Relaxed structures from a DFT study of Hf on Ir's site at the 1/2⟨110⟩ edge dislocation in Ir (Fm-3m)

They can include metastable forms and reference structures, such as a clean host or a free molecule. Learned potentials proposed many of the starting structures, and made any amorphous part.

The defect in the dipole's cell (HfIr743), relaxed in PBEsol with the first 508 atoms held:
744
Lattice="42.242 0 0 0.0701 26.5451 2.3458 0 0 9.383" pbc="T T T"
Ir 2.668 1.22 0.73
Ir 16.853 1.278 0.72
Ir 5.489 1.352 0.706
Ir 8.315 1.439 0.677
Ir 11.181 1.449 0.669
Ir 14.026 1.4 0.69
Ir 28.224 7.383 0.734
Ir 30.926 7.353 0.733
Ir 33.63 7.372 0.733
Ir 36.332 7.435 0.734
Ir 25.526 7.457 0.736
Ir 39.026 7.532 0.736
Ir 22.84 7.565 0.741
Ir 41.702 7.654 0.747
Ir 36.507 0.834 0.788
Ir 39.303 0.955 0.769
Ir 42.103 1.085 0.75
Ir 20.177 7.7 0.76
Ir 2.107 7.796 0.775
Ir 17.555 7.863 0.803
Ir 4.707 7.96 0.83
Ir 7.276 8.044 0.896
Ir 9.841 8.022 0.949
Ir 12.414 8.031 0.931
Ir 14.977 8.009 0.867
Ir 6.8 3.602 1.431
Ir 9.733 3.622 1.377
Ir 12.665 3.618 1.392
Ir 37.836 3.08 1.538
Ir 21.181 3.238 1.515
Ir 40.616 3.198 1.523
Ir 1.162 3.329 1.503
Ir 18.383 3.382 1.49
Ir 3.962 3.468 1.474
Ir 15.565 3.534 1.456
Ir 26.924 9.634 1.507
Ir 29.598 9.582 1.502
Ir 32.273 9.576 1.502
Ir 34.949 9.616 1.505
Ir 24.257 9.728 1.515
Ir 37.622 9.698 1.511
Ir 40.283 9.813 1.522
Ir 0.686 9.95 1.541
Ir 21.604 9.854 1.529
Ir 40.096 16.521 1.542
Ir 35.063 2.984 1.55
Ir 18.97 10.005 1.554
Ir 3.313 10.1 1.57
Ir 5.931 10.223 1.606
Ir 13.737 10.248 1.623
Ir 16.351 10.158 1.589
Ir 8.541 10.271 1.633
Ir 11.137 10.272 1.638
Ir 0.492 16.664 1.564
Ir 3.149 16.787 1.577
Ir 16.514 16.827 1.579
Ir 5.818 16.881 1.584
Ir 8.494 16.936 1.588
Ir 11.169 16.945 1.59
Ir 13.844 16.908 1.586
Ir 8.284 5.759 2.011
Ir 11.192 5.761 1.983
Ir 14.15 5.728 2.069
Ir 17.116 5.632 2.23
Ir 5.264 5.703 2.182
Ir 30.916 5.138 2.314
Ir 25.435 5.249 2.306
Ir 28.178 5.171 2.312
Ir 33.652 5.159 2.313
Ir 36.393 5.227 2.308
Ir 39.138 5.327 2.3
Ir 22.684 5.359 2.296
Ir 41.892 5.447 2.288
Ir 19.923 5.49 2.277
Ir 2.424 5.579 2.26
Ir 36.253 11.873 2.282
Ir 38.904 11.98 2.296
Ir 41.544 12.115 2.315
Ir 20.355 12.164 2.323
Ir 1.937 12.261 2.339
Ir 38.68 18.671 2.3
Ir 41.312 18.822 2.337
Ir 40.864 25.39 2.347
Ir 1.424 25.523 2.329
Ir 4.221 25.648 2.309
Ir 18.241 25.573 2.321
Ir 7.017 25.749 2.291
Ir 15.44 25.696 2.301
Ir 9.823 25.798 2.282
Ir 12.638 25.779 2.285
Ir 17.726 12.317 2.352
Ir 4.569 12.395 2.368
Ir 15.094 12.433 2.383
Ir 7.204 12.476 2.398
Ir 9.835 12.503 2.415
Ir 12.462 12.49 2.409
Ir 1.739 18.95 2.353
Ir 4.428 19.056 2.357
Ir 7.128 19.131 2.358
Ir 15.235 19.091 2.356
Ir 9.832 19.166 2.358
Ir 12.534 19.152 2.358
Ir 38.052 25.254 2.368
Ir 6.901 1.404 3.036
Ir 12.611 1.437 3.022
Ir 9.741 1.451 3.015
Ir 37.904 0.892 3.124
Ir 40.702 1.019 3.105
Ir 1.263 1.153 3.086
Ir 18.266 1.205 3.077
Ir 4.078 1.289 3.065
Ir 15.44 1.345 3.052
Ir 26.874 7.415 3.08
Ir 29.575 7.362 3.079
Ir 32.278 7.357 3.079
Ir 34.981 7.399 3.079
Ir 24.181 7.507 3.083
Ir 37.68 7.48 3.08
Ir 21.505 7.63 3.094
Ir 40.367 7.59 3.086
Ir 0.788 7.722 3.104
Ir 18.86 7.777 3.123
Ir 3.413 7.877 3.145
Ir 37.529 14.145 3.074
Ir 40.161 14.284 3.102
Ir 0.554 14.429 3.126
Ir 19.109 14.479 3.132
Ir 3.196 14.561 3.144
Ir 16.465 14.604 3.149
Ir 0.226 21.094 3.146
Ir 2.979 21.211 3.135
Ir 5.723 21.307 3.128
Ir 13.938 21.339 3.125
Ir 16.682 21.254 3.132
Ir 8.463 21.368 3.123
Ir 11.2 21.38 3.123
Ir 16.264 7.949 3.179
Ir 5.994 8.019 3.209
Ir 13.695 8.034 3.247
Ir 5.849 14.661 3.157
Ir 8.505 14.715 3.168
Ir 11.159 14.723 3.171
Ir 13.813 14.687 3.163
Ir 39.701 20.963 3.17
Ir 8.557 8.041 3.273
Ir 11.129 8.018 3.297
Ir 8.262 3.624 3.741
Ir 11.193 3.619 3.722
Ir 19.783 3.308 3.849
Ir 2.56 3.398 3.836
Ir 5.374 3.54 3.803
Ir 16.979 3.456 3.82
Ir 14.134 3.597 3.773
Ir 28.261 9.602 3.85
Ir 30.936 9.573 3.847
Ir 33.611 9.59 3.849
Ir 36.449 3.028 3.89
Ir 39.225 3.137 3.877
Ir 42.009 3.262 3.859
Ir 25.59 9.676 3.856
Ir 36.286 9.652 3.853
Ir 22.928 9.787 3.867
Ir 38.954 9.752 3.861
Ir 20.285 9.927 3.886
Ir 41.608 9.879 3.876
Ir 2.001 10.024 3.9
Ir 17.659 10.085 3.916
Ir 4.623 10.17 3.934
Ir 38.783 16.446 3.872
Ir 41.413 16.594 3.9
Ir 1.818 16.728 3.917
Ir 4.482 16.838 3.927
Ir 17.845 16.773 3.92
Ir 7.156 16.914 3.933
Ir 9.832 16.946 3.935
Ir 12.507 16.933 3.934
Ir 15.18 16.873 3.929
Ir 40.962 23.214 3.93
Ir 1.507 23.342 3.911
Ir 4.286 23.459 3.897
Ir 7.058 23.548 3.886
Ir 15.374 23.501 3.892
Ir 9.83 23.593 3.882
Ir 12.601 23.575 3.884
Ir 15.043 10.213 3.953
Ir 7.238 10.257 3.968
Ir 9.84 10.274 3.984
Ir 12.435 10.265 3.979
Ir 9.744 5.763 4.33
Ir 6.777 5.737 4.43
Ir 12.648 5.752 4.35
Ir 15.676 5.691 4.517
Ir 24.061 5.301 4.647
Ir 37.765 5.274 4.65
Ir 21.305 5.423 4.634
Ir 40.514 5.385 4.641
Ir 1.031 5.513 4.623
Ir 3.833 5.646 4.58
Ir 18.526 5.561 4.604
Ir 34.925 11.836 4.621
Ir 37.58 11.921 4.634
Ir 5.619 25.703 4.646
Ir 14.04 25.745 4.637
Ir 8.418 25.781 4.63
Ir 11.232 25.798 4.628
Ir 29.547 5.148 4.66
Ir 32.284 5.142 4.66
Ir 26.807 5.205 4.655
Ir 35.022 5.188 4.657
Ir 40.225 12.045 4.651
Ir 0.62 12.187 4.672
Ir 19.04 12.241 4.683
Ir 3.253 12.332 4.699
Ir 5.886 12.443 4.729
Ir 16.41 12.382 4.713
Ir 13.778 12.468 4.744
Ir 39.99 18.75 4.668
Ir 0.401 18.888 4.692
Ir 3.081 19.006 4.701
Ir 16.582 19.046 4.701
Ir 5.777 19.098 4.703
Ir 13.885 19.127 4.703
Ir 8.48 19.154 4.704
Ir 11.183 19.165 4.704
Ir 39.46 25.323 4.703
Ir 42.266 25.457 4.684
Ir 2.823 25.587 4.665
Ir 16.84 25.638 4.656
Ir 8.52 12.495 4.755
Ir 11.148 12.501 4.761
Ir 42.103 1.085 5.442
Ir 2.668 1.22 5.422
Ir 16.853 1.279 5.411
Ir 5.489 1.353 5.398
Ir 8.315 1.439 5.369
Ir 11.181 1.449 5.36
Ir 14.027 1.4 5.381
Ir 28.224 7.383 5.425
Ir 30.926 7.353 5.424
Ir 33.63 7.372 5.425
Ir 36.332 7.435 5.425
Ir 25.526 7.457 5.427
Ir 39.026 7.532 5.428
Ir 22.84 7.565 5.433
Ir 41.702 7.653 5.439
Ir 38.845 14.211 5.434
Ir 36.507 0.834 5.479
Ir 39.303 0.955 5.46
Ir 20.177 7.7 5.451
Ir 2.107 7.796 5.467
Ir 17.555 7.863 5.494
Ir 4.706 7.96 5.521
Ir 41.478 14.357 5.46
Ir 1.874 14.498 5.481
Ir 17.789 14.546 5.487
Ir 4.521 14.617 5.497
Ir 7.177 14.694 5.509
Ir 9.832 14.725 5.517
Ir 12.485 14.711 5.514
Ir 15.139 14.652 5.502
Ir 41.089 21.03 5.501
Ir 1.604 21.155 5.486
Ir 4.352 21.263 5.477
Ir 7.094 21.343 5.471
Ir 15.309 21.3 5.474
Ir 9.832 21.38 5.468
Ir 12.568 21.366 5.469
Ir 7.276 8.044 5.588
Ir 9.841 8.022 5.641
Ir 12.414 8.031 5.622
Ir 14.977 8.009 5.559
Ir 15.564 3.534 6.148
Ir 6.8 3.602 6.122
Ir 9.733 3.622 6.068
Ir 12.665 3.618 6.084
Ir 35.063 2.984 6.241
Ir 37.836 3.08 6.229
Ir 21.181 3.238 6.207
Ir 40.616 3.198 6.214
Ir 1.162 3.329 6.194
Ir 18.384 3.381 6.181
Ir 3.962 3.468 6.166
Ir 26.924 9.634 6.198
Ir 29.598 9.582 6.194
Ir 32.273 9.576 6.193
Ir 34.949 9.616 6.197
Ir 24.257 9.728 6.206
Ir 37.622 9.698 6.203
Ir 40.283 9.813 6.213
Ir 0.686 9.95 6.232
Ir 21.604 9.854 6.221
Ir 18.97 10.005 6.245
Ir 40.096 16.521 6.234
Ir 2.897 23.403 6.249
Ir 16.763 23.449 6.244
Ir 5.673 23.508 6.236
Ir 13.988 23.544 6.232
Ir 8.444 23.577 6.229
Ir 11.215 23.592 6.228
Ir 3.313 10.1 6.262
Ir 5.931 10.223 6.298
Ir 13.737 10.248 6.314
Ir 16.351 10.158 6.28
Ir 8.541 10.271 6.324
Ir 11.137 10.272 6.33
Ir 0.492 16.664 6.256
Ir 3.149 16.787 6.269
Ir 16.514 16.827 6.271
Ir 5.818 16.881 6.276
Ir 8.494 16.936 6.28
Ir 11.169 16.945 6.281
Ir 13.844 16.908 6.277
Ir 39.565 23.145 6.288
Ir 0.115 23.28 6.266
Ir 8.284 5.759 6.702
Ir 11.192 5.761 6.675
Ir 14.15 5.728 6.76
Ir 17.116 5.632 6.922
Ir 5.264 5.703 6.873
Ir 30.916 5.138 7.006
Ir 25.435 5.249 6.998
Ir 28.178 5.17 7.004
Ir 33.652 5.159 7.005
Ir 36.393 5.227 7
Ir 39.138 5.327 6.992
Ir 22.684 5.359 6.987
Ir 41.892 5.447 6.98
Ir 19.923 5.49 6.968
Ir 2.424 5.579 6.952
Ir 36.253 11.873 6.973
Ir 38.904 11.98 6.988
Ir 41.544 12.115 7.006
Ir 20.355 12.164 7.015
Ir 1.936 12.261 7.031
Ir 17.726 12.317 7.043
Ir 38.68 18.671 6.992
Ir 41.312 18.822 7.029
Ir 1.739 18.95 7.044
Ir 4.428 19.056 7.048
Ir 7.128 19.131 7.049
Ir 15.235 19.091 7.048
Ir 9.832 19.166 7.05
Ir 12.534 19.152 7.049
Ir 40.864 25.39 7.039
Ir 1.424 25.523 7.02
Ir 4.221 25.648 7.001
Ir 18.241 25.573 7.013
Ir 7.017 25.749 6.983
Ir 15.441 25.696 6.992
Ir 9.823 25.798 6.973
Ir 12.638 25.779 6.977
Ir 4.569 12.395 7.059
Ir 15.094 12.433 7.075
Ir 7.204 12.476 7.089
Ir 9.835 12.503 7.106
Ir 12.462 12.49 7.101
Ir 38.052 25.254 7.06
Ir 15.44 1.345 7.743
Ir 6.901 1.405 7.728
Ir 12.611 1.437 7.714
Ir 9.741 1.451 7.706
Ir 37.904 0.892 7.816
Ir 40.702 1.019 7.797
Ir 1.264 1.153 7.778
Ir 18.266 1.205 7.769
Ir 4.078 1.289 7.756
Ir 26.874 7.415 7.772
Ir 29.575 7.362 7.77
Ir 32.278 7.357 7.77
Ir 34.981 7.399 7.771
Ir 24.181 7.507 7.775
Ir 37.68 7.48 7.772
Ir 21.505 7.63 7.786
Ir 40.367 7.59 7.777
Ir 0.788 7.722 7.796
Ir 18.86 7.777 7.815
Ir 3.413 7.877 7.837
Ir 37.529 14.145 7.766
Ir 40.161 14.284 7.794
Ir 0.554 14.429 7.817
Ir 19.109 14.479 7.824
Ir 3.196 14.561 7.835
Ir 16.465 14.604 7.841
Ir 5.849 14.661 7.849
Ir 0.226 21.094 7.838
Ir 2.979 21.211 7.827
Ir 5.723 21.307 7.819
Ir 13.938 21.339 7.817
Ir 16.682 21.254 7.824
Ir 8.463 21.368 7.815
Ir 11.2 21.38 7.814
Ir 16.264 7.949 7.87
Ir 5.994 8.019 7.9
Ir 13.695 8.034 7.938
Ir 8.505 14.715 7.86
Ir 11.159 14.723 7.863
Ir 13.813 14.687 7.855
Ir 39.701 20.963 7.862
Ir 8.558 8.041 7.964
Ir 11.129 8.018 7.988
Ir 8.262 3.625 8.433
Ir 11.194 3.619 8.413
Ir 19.783 3.308 8.541
Ir 2.56 3.398 8.527
Ir 5.374 3.54 8.494
Ir 16.979 3.456 8.511
Ir 14.134 3.597 8.465
Ir 28.261 9.602 8.542
Ir 30.935 9.573 8.539
Ir 33.611 9.59 8.54
Ir 25.59 9.676 8.547
Ir 36.286 9.652 8.545
Ir 36.449 3.028 8.582
Ir 39.225 3.137 8.568
Ir 42.009 3.262 8.551
Ir 22.928 9.787 8.558
Ir 38.954 9.752 8.553
Ir 20.285 9.927 8.577
Ir 41.608 9.879 8.567
Ir 2.001 10.024 8.591
Ir 17.659 10.085 8.608
Ir 4.623 10.17 8.625
Ir 15.043 10.213 8.644
Ir 38.783 16.446 8.564
Ir 41.413 16.594 8.592
Ir 1.818 16.728 8.609
Ir 4.482 16.838 8.619
Ir 17.845 16.773 8.612
Ir 7.156 16.914 8.624
Ir 9.832 16.946 8.627
Ir 12.507 16.933 8.625
Ir 15.18 16.873 8.62
Ir 40.962 23.214 8.622
Ir 1.507 23.342 8.603
Ir 4.286 23.459 8.588
Ir 7.058 23.548 8.577
Ir 15.374 23.501 8.583
Ir 9.83 23.593 8.574
Ir 12.601 23.575 8.575
Ir 7.238 10.257 8.659
Ir 9.84 10.274 8.675
Ir 12.435 10.265 8.671
Ir 9.744 5.764 9.022
Ir 12.648 5.752 9.041
Ir 6.776 5.737 9.122
Ir 15.676 5.691 9.209
Ir 26.807 5.205 9.347
Ir 35.022 5.188 9.348
Ir 24.061 5.301 9.339
Ir 37.765 5.274 9.342
Ir 21.305 5.423 9.326
Ir 40.515 5.385 9.332
Ir 1.031 5.513 9.315
Ir 3.833 5.646 9.271
Ir 18.526 5.561 9.295
Ir 34.925 11.836 9.313
Ir 37.58 11.921 9.326
Ir 40.225 12.045 9.342
Ir 16.84 25.638 9.348
Ir 5.619 25.703 9.337
Ir 14.04 25.745 9.329
Ir 8.418 25.781 9.322
Ir 11.232 25.798 9.319
Ir 29.547 5.148 9.351
Ir 32.284 5.142 9.352
Ir 0.62 12.187 9.363
Ir 19.04 12.241 9.374
Ir 3.253 12.332 9.39
Ir 5.886 12.443 9.421
Ir 16.41 12.382 9.404
Ir 8.52 12.495 9.446
Ir 13.777 12.468 9.436
Ir 39.99 18.75 9.36
Ir 0.401 18.888 9.384
Ir 3.081 19.006 9.393
Ir 16.582 19.046 9.392
Ir 5.777 19.098 9.395
Ir 13.885 19.127 9.395
Ir 8.48 19.154 9.395
Ir 11.183 19.165 9.395
Ir 39.46 25.323 9.395
Ir 42.266 25.457 9.375
Ir 2.823 25.587 9.356
Ir 11.148 12.501 9.452
Ir 38.845 14.211 10.126
Ir 41.478 14.357 10.152
Ir 1.874 14.498 10.172
Ir 17.789 14.546 10.179
Ir 4.521 14.617 10.188
Ir 7.177 14.694 10.201
Ir 9.832 14.725 10.209
Ir 12.485 14.711 10.206
Ir 15.139 14.652 10.194
Ir 41.089 21.03 10.192
Ir 1.604 21.155 10.178
Ir 4.352 21.263 10.168
Ir 7.094 21.343 10.162
Ir 15.309 21.3 10.166
Ir 9.832 21.38 10.16
Ir 12.568 21.366 10.161
Ir 2.897 23.403 10.941
Ir 16.763 23.449 10.936
Ir 5.673 23.508 10.928
Ir 13.988 23.544 10.924
Ir 8.444 23.577 10.92
Ir 11.215 23.592 10.92
Ir 39.565 23.145 10.979
Ir 0.115 23.28 10.957
Ir 19.672 1.135 0.742
Ir 28.087 0.748 0.793
Ir 30.893 0.715 0.801
Ir 33.712 0.753 0.801
Ir 25.289 0.862 0.774
Ir 22.481 0.995 0.758
Ir 26.75 2.999 1.544
Ir 23.97 3.111 1.53
Ir 29.666 16.204 1.46
Ir 32.255 16.242 1.457
Ir 27.048 16.281 1.485
Ir 34.858 16.27 1.476
Ir 24.436 16.41 1.523
Ir 37.473 16.373 1.509
Ir 29.52 2.933 1.552
Ir 32.29 2.931 1.552
Ir 21.814 16.57 1.551
Ir 19.173 16.71 1.569
Ir 28.411 18.443 2.136
Ir 30.958 18.491 2.14
Ir 33.53 18.464 2.179
Ir 36.094 18.518 2.243
Ir 28.288 11.819 2.274
Ir 30.944 11.79 2.266
Ir 33.597 11.811 2.272
Ir 25.634 11.898 2.287
Ir 22.988 12.014 2.302
Ir 25.853 18.562 2.273
Ir 23.245 18.724 2.321
Ir 20.6 18.867 2.342
Ir 21.041 25.439 2.34
Ir 17.926 18.993 2.353
Ir 26.695 25.145 2.373
Ir 29.522 25.057 2.407
Ir 32.407 25.073 2.412
Ir 35.241 25.14 2.398
Ir 23.857 25.296 2.356
Ir 29.637 14.013 3.032
Ir 32.263 14.015 3.027
Ir 34.895 14.052 3.045
Ir 29.486 0.72 3.141
Ir 26.691 0.8 3.13
Ir 35.114 0.791 3.141
Ir 23.886 0.926 3.113
Ir 21.075 1.066 3.097
Ir 27.003 14.073 3.054
Ir 24.368 14.176 3.083
Ir 21.741 14.33 3.11
Ir 19.423 21.141 3.141
Ir 32.305 0.727 3.151
Ir 36.873 20.839 3.235
Ir 24.95 20.873 3.178
Ir 22.146 21.008 3.153
Hf 28.015 20.733 3.43
Ir 30.996 20.753 3.44
Ir 33.968 20.767 3.38
Ir 30.95 16.245 3.799
Ir 33.552 16.249 3.809
Ir 25.742 16.327 3.845
Ir 28.36 16.263 3.814
Ir 36.164 16.312 3.838
Ir 30.905 2.923 3.898
Ir 33.675 2.95 3.897
Ir 28.136 2.957 3.896
Ir 25.36 3.051 3.884
Ir 22.579 3.17 3.869
Ir 23.127 16.494 3.884
Ir 20.496 16.643 3.907
Ir 23.728 23.122 3.94
Ir 20.933 23.266 3.922
Ir 18.148 23.392 3.905
Ir 32.452 22.89 4.036
Ir 26.529 22.968 3.967
Ir 35.354 22.954 3.999
Ir 38.169 23.077 3.956
Ir 29.538 22.902 4.06
Ir 32.243 18.476 4.489
Ir 29.667 18.553 4.493
Ir 29.616 11.8 4.614
Ir 32.27 11.795 4.614
Ir 26.961 11.852 4.625
Ir 24.31 11.951 4.64
Ir 27.091 18.433 4.614
Ir 34.808 18.478 4.556
Ir 37.382 18.588 4.619
Ir 24.548 18.654 4.633
Ir 21.671 12.089 4.658
Ir 21.923 18.798 4.679
Ir 19.263 18.933 4.696
Ir 28.099 25.08 4.737
Ir 25.245 25.243 4.721
Ir 36.651 25.195 4.728
Ir 22.444 25.37 4.693
Ir 19.638 25.508 4.676
Ir 31.015 25.09 4.776
Ir 33.828 25.099 4.752
Ir 19.671 1.136 5.434
Ir 28.321 14.036 5.384
Ir 30.949 14.013 5.37
Ir 33.578 14.027 5.379
Ir 25.685 14.112 5.415
Ir 36.212 14.091 5.405
Ir 23.056 14.256 5.443
Ir 28.089 0.745 5.485
Ir 30.89 0.71 5.494
Ir 33.717 0.757 5.497
Ir 25.289 0.857 5.467
Ir 22.48 0.996 5.453
Ir 20.426 14.406 5.467
Ir 23.54 20.944 5.511
Ir 38.303 20.896 5.536
Ir 20.79 21.078 5.493
Ir 18.045 21.2 5.481
Ir 26.278 20.756 5.576
Ir 35.405 20.796 5.661
Ir 32.448 20.749 5.777
Ir 29.628 20.77 5.853
Ir 32.25 16.241 6.146
Ir 29.519 2.935 6.242
Ir 32.287 2.928 6.243
Ir 26.75 3 6.234
Ir 23.971 3.108 6.222
Ir 29.656 16.249 6.151
Ir 27.054 16.259 6.194
Ir 34.857 16.27 6.167
Ir 24.436 16.412 6.213
Ir 37.473 16.373 6.201
Ir 21.813 16.568 6.242
Ir 19.173 16.71 6.261
Ir 27.958 22.837 6.324
Ir 25.135 23.043 6.303
Ir 36.766 23.007 6.319
Ir 22.328 23.195 6.274
Ir 19.538 23.329 6.258
Ir 31.04 22.913 6.401
Ir 33.899 22.911 6.366
Ir 30.961 18.506 6.829
Ir 28.398 18.485 6.866
Ir 33.529 18.464 6.869
Ir 36.093 18.518 6.933
Ir 28.288 11.818 6.965
Ir 30.943 11.792 6.957
Ir 33.597 11.809 6.963
Ir 25.634 11.895 6.979
Ir 22.989 12.017 6.994
Ir 25.833 18.543 6.955
Ir 23.238 18.721 7.013
Ir 20.597 18.868 7.034
Ir 17.926 18.993 7.045
Ir 21.041 25.439 7.03
Ir 29.521 25.041 7.083
Ir 26.691 25.137 7.061
Ir 32.422 25.087 7.121
Ir 35.239 25.138 7.084
Ir 23.847 25.297 7.054
Ir 29.636 14.019 7.719
Ir 32.263 14.015 7.716
Ir 27.003 14.065 7.747
Ir 34.895 14.051 7.737
Ir 29.492 0.725 7.838
Ir 32.304 0.725 7.842
Ir 26.687 0.8 7.821
Ir 35.114 0.792 7.835
Ir 23.887 0.925 7.805
Ir 21.078 1.065 7.789
Ir 24.37 14.18 7.776
Ir 21.741 14.331 7.802
Ir 22.163 21.009 7.845
Ir 19.423 21.141 7.832
Ir 36.879 20.837 7.924
Ir 24.91 20.859 7.88
Ir 28.026 20.766 8.099
Ir 33.913 20.768 8.086
Ir 31.078 20.755 8.154
Ir 30.955 16.241 8.493
Ir 33.553 16.247 8.499
Ir 25.744 16.336 8.546
Ir 28.36 16.256 8.511
Ir 36.165 16.312 8.529
Ir 30.904 2.924 8.588
Ir 28.135 2.96 8.586
Ir 33.676 2.952 8.588
Ir 25.362 3.051 8.574
Ir 22.577 3.173 8.56
Ir 23.127 16.492 8.576
Ir 20.497 16.643 8.599
Ir 23.726 23.124 8.638
Ir 38.17 23.076 8.648
Ir 20.934 23.264 8.613
Ir 18.149 23.391 8.597
Ir 26.556 22.938 8.653
Ir 29.515 22.867 8.732
Ir 35.345 22.947 8.684
Ir 32.467 22.914 8.753
Ir 29.68 18.501 9.182
Ir 32.249 18.476 9.193
Ir 34.81 18.475 9.247
Ir 26.96 11.85 9.317
Ir 29.616 11.8 9.304
Ir 32.269 11.795 9.304
Ir 24.309 11.951 9.33
Ir 21.671 12.091 9.35
Ir 27.116 18.487 9.254
Ir 24.548 18.637 9.335
Ir 37.382 18.588 9.311
Ir 21.927 18.798 9.373
Ir 19.265 18.933 9.388
Ir 28.115 25.104 9.407
Ir 33.835 25.106 9.449
Ir 25.279 25.214 9.399
Ir 36.647 25.193 9.417
Ir 22.445 25.369 9.386
Ir 19.64 25.507 9.367
Ir 30.961 25.059 9.452
Ir 28.318 14.032 10.075
Ir 30.951 14.011 10.062
Ir 33.579 14.026 10.07
Ir 25.684 14.109 10.107
Ir 36.212 14.091 10.097
Ir 23.056 14.255 10.136
Ir 20.426 14.407 10.159
Ir 23.572 20.943 10.212
Ir 38.3 20.897 10.23
Ir 20.798 21.077 10.18
Ir 18.049 21.2 10.173
Ir 26.373 20.796 10.262
Ir 35.417 20.795 10.336
Ir 29.56 20.754 10.472
Ir 32.451 20.754 10.488
Ir 19.54 23.329 10.95
Ir 27.986 22.877 11.028
Ir 25.15 23.043 10.996
Ir 36.764 23.01 11.009
Ir 22.33 23.193 10.97
Ir 30.973 22.891 11.101
Ir 33.919 22.91 11.066
